Relaxed crystal structures

OsSiS (Pmn21), relaxed in r2SCAN+rVV10:
{"group": "Pmn2_1", "cell": {"a": 2.938, "b": 5.201, "c": 5.969}, "sites": [["Os", "2a", 0, 0.736, 0], ["Si", "2a", 0, 0.9185, 0.359], ["S", "2a", 0, 0.5836, 0.6158]]}

Y2SiS (R-3m), relaxed in r2SCAN+rVV10:
{"group": "R-3m", "cell": {"a": 4.017, "c": 19.885}, "sites": [["Y", "6c", 0, 0, 0.251], ["Si", "3a", 0, 0, 0], ["S", "3b", 0, 0, 0.5]]}

OsSiS (P21/c), relaxed in r2SCAN+rVV10:
{"group": "P2_1/c", "cell": {"a": 5.961, "b": 5.997, "c": 5.926, "beta": 120.47}, "sites": [["Os", "4e", 0.2576, 0.0038, 0.2601], ["S", "4e", 0.3349, 0.3862, 0.1763], ["Si", "4e", 0.1626, 0.645, 0.3388]]}

IrSiS (P21/c), relaxed in r2SCAN+rVV10:
{"group": "P2_1/c", "cell": {"a": 5.806, "b": 5.852, "c": 5.87, "beta": 110.05}, "sites": [["Ir", "4e", 0.2753, -0.0035, 0.2995], ["S", "4e", 0.3375, 0.3799, 0.1978], ["Si", "4e", 0.1442, 0.6254, 0.3804]]}

Os2SiS3 (P-1), relaxed in r2SCAN+rVV10:
{"group": "P-1", "cell": {"a": 5.842, "b": 5.835, "c": 5.943, "alpha": 92.11, "beta": 111.86, "gamma": 87.75}, "sites": [["Os", "2i", 0.2291, 0.0006, 0.2099], ["Os", "2i", 0.2276, 0.4969, 0.709], ["Si", "2i", 0.1611, 0.1284, 0.8169], ["S", "2i", 0.1538, 0.359, 0.3244], ["S", "2i", 0.3509, 0.6319, 0.125], ["S", "2i", 0.3415, 0.8852, 0.6288]]}

OsSiS (Pmn21), relaxed in r2SCAN+rVV10:
{"group": "Pmn2_1", "cell": {"a": 2.941, "b": 6.005, "c": 5.145}, "sites": [["Os", "2a", 0, 0.7397, 0], ["Si", "2a", 0, 0.1074, 0.1623], ["S", "2a", 0, 0.3663, 0.8298]]}

Ir2Si3S3 (R-3), relaxed in r2SCAN+rVV10:
{"group": "R-3", "cell": {"a": 11.477, "c": 14.236}, "sites": [["Ir", "6c", 0, 0, 0.2459], ["Ir", "18f", 0.6655, 0.8376, 0.0851], ["Si", "18f", 0.8371, 0.0194, 0.1605], ["Si", "18f", 0.9301, 0.2076, 0.5657], ["S", "18f", 0.9253, 0.2104, 0.0737], ["S", "18f", 0.8379, 0.0306, 0.6659]]}

GeOsS (P21/c), relaxed in r2SCAN+rVV10:
{"group": "P2_1/c", "cell": {"a": 6.078, "b": 6.07, "c": 6.05, "beta": 120.92}, "sites": [["Os", "4e", 0.2662, 0.0086, 0.2607], ["S", "4e", 0.3365, 0.3781, 0.1674], ["Ge", "4e", 0.1628, 0.6458, 0.3385]]}

GeOsS (Pmn21), relaxed in r2SCAN+rVV10:
{"group": "Pmn2_1", "cell": {"a": 8.935, "b": 6.073, "c": 5.278}, "sites": [["Ge", "2a", 0, 0.1097, 0], ["Ge", "4b", 0.1591, 0.6062, 0.166], ["Os", "2a", 0, 0.7551, 0.8094], ["Os", "4b", 0.1681, 0.2419, 0.3449], ["S", "2a", 0, 0.3705, 0.6555], ["S", "4b", 0.1731, 0.8732, 0.5099]]}

GeOsS (P212121), relaxed in r2SCAN+rVV10:
{"group": "P2_12_12_1", "cell": {"a": 5.266, "b": 6.076, "c": 5.986}, "sites": [["Os", "4a", 0.2399, 0.9947, 0.8737], ["Ge", "4a", 0.414, 0.3569, 0.8765], ["S", "4a", 0.069, 0.6218, 0.878]]}

GeOsS (P212121), relaxed in r2SCAN+rVV10:
{"group": "P2_12_12_1", "cell": {"a": 5.249, "b": 6.077, "c": 11.939}, "sites": [["Os", "4a", 0.2409, 0.9916, 0.8123], ["Os", "4a", 0.2596, 0.9816, 0.0627], ["Ge", "4a", 0.4162, 0.3588, 0.8199], ["Ge", "4a", 0.4165, 0.3565, 0.0567], ["S", "4a", 0.0756, 0.6221, 0.8079], ["S", "4a", 0.0737, 0.6228, 0.0678]]}
